Relaxed structures from a DFT study of one Hf atom on free-standing monolayer h-BN with a divacancy

They can include metastable forms and reference structures, such as a clean host or a free molecule. Learned potentials proposed many of the starting structures, and made any amorphous part.

A slab (35 B, 1 Hf and 35 N atoms), relaxed in r2SCAN+rVV10:
71
Lattice="14.9964 0 0 -7.4982 12.9873 0 0 0 14" pbc="T T F"
B 4.382 4.689 6.23
N 1.876 6.139 6.183
N 4.378 6.13 6.182
N 6.879 6.126 6.25
B 5.628 6.846 6.226
B 0.622 6.858 6.203
B 3.126 6.852 6.171
N 0.618 8.3 6.189
N 3.119 8.292 6.179
B -0.631 9.022 6.236
B 1.87 9.018 6.2
B 6.874 0.36 6.317
N 6.881 1.802 6.31
B 5.634 2.524 6.304
B 8.136 2.519 6.336
N 3.133 3.974 6.288
N 5.631 3.965 6.253
N 8.132 3.962 6.307
B 1.884 4.703 6.273
B 6.883 4.683 6.261
B 9.384 4.68 6.335
N -3.125 6.135 6.312
N -0.627 6.14 6.261
N 9.378 6.125 6.308
B 8.128 6.844 6.299
B -1.878 6.858 6.276
B 10.623 6.852 6.315
N -4.378 8.298 6.341
N -1.882 8.303 6.264
N 5.622 8.286 6.279
B -3.131 9.022 6.33
B 4.367 9.003 6.265
N -0.634 10.464 6.264
N 1.866 10.459 6.256
B -1.881 11.186 6.331
B 0.619 11.183 6.273
N -1.878 12.628 6.344
N 0.622 12.625 6.311
B 4.376 0.365 6.42
B 9.373 0.355 6.389
N 4.381 1.806 6.374
N 9.384 1.798 6.409
B 3.14 2.538 6.412
N 0.639 3.997 6.385
N 10.632 3.959 6.41
B -0.624 4.701 6.372
B 11.876 4.691 6.391
N 8.123 8.288 6.367
B 6.87 8.998 6.403
B 9.369 9.013 6.415
N 4.355 10.434 6.375
N -3.135 10.467 6.386
B 3.114 11.176 6.365
B 10.643 2.513 6.49
N -1.872 3.98 6.468
B -4.378 11.185 6.522
N 3.115 12.617 6.463
N 1.894 1.825 6.612
B 0.638 2.584 6.642
N 6.864 10.433 6.603
N -5.631 10.457 6.565
B 5.579 11.142 6.632
N -4.375 12.634 6.569
B 11.862 0.333 6.694
N 11.889 1.793 6.667
B 13.14 2.546 6.699
B 1.912 0.384 6.784
B 8.121 11.138 6.778
N -0.588 1.922 6.933
N 5.541 12.534 6.924
Hf 14.732 0.149 7.829

A slab (35 B and 35 N atoms), relaxed in r2SCAN+rVV10:
70
Lattice="14.9964 0 0 -7.4982 12.9873 0 0 0 14" pbc="T T F"
B 4.372 0.333 6.939
B 6.866 0.357 6.928
B 9.352 0.377 6.94
N 4.346 1.771 6.948
N 6.845 1.803 6.925
N 9.331 1.821 6.918
N 11.8 1.845 6.941
B 5.592 2.516 6.94
B 8.086 2.539 6.919
B 10.565 2.558 6.92
N 5.599 3.963 6.949
N 8.093 3.985 6.918
N 10.587 3.995 6.916
B 6.847 4.705 6.938
B 9.342 4.715 6.917
B 11.848 4.699 6.936
N -3.127 6.137 6.93
N 6.865 6.156 6.947
N 9.359 6.157 6.922
B -1.861 6.835 6.945
B 8.115 6.886 6.937
B 10.622 6.861 6.924
N -4.357 8.3 6.925
N -1.847 8.277 6.938
N 8.137 8.337 6.943
B -3.093 8.995 6.929
B -0.597 9.002 6.949
B 9.395 9.034 6.935
N -3.075 10.433 6.927
N -0.593 10.448 6.94
N -5.574 10.473 6.942
B -4.308 11.145 6.936
B -1.839 11.167 6.931
B 0.648 11.181 6.947
N -4.36 12.577 6.945
N -1.869 12.61 6.929
N 0.62 12.626 6.933
B 1.805 0.135 6.968
B 11.831 0.423 6.99
N 1.806 1.631 6.981
B 0.595 2.416 7.012
B 3.066 2.432 6.969
B 13.046 2.529 6.987
N 0.606 3.902 6.998
N 3.093 3.903 6.981
N -1.902 3.977 6.966
B 1.857 4.641 6.991
B -0.631 4.657 6.98
B 4.345 4.668 6.97
N -0.614 6.106 6.966
N 1.88 6.102 6.988
N 4.376 6.131 6.98
B 0.638 6.832 6.975
B 3.13 6.85 6.986
B 5.628 6.889 6.969
N 0.651 8.282 6.967
N 3.154 8.307 6.988
N 5.664 8.356 6.978
B 1.9 9.018 6.975
B 4.407 9.057 6.99
B 6.924 9.116 6.965
N 1.903 10.465 6.967
N 4.422 10.511 6.999
N 6.988 10.607 6.977
B 3.15 11.204 6.982
B 5.703 11.264 7.012
B 8.283 11.355 6.966
N 3.103 12.645 6.97
N -0.712 1.883 7.077
N 5.512 12.662 7.084
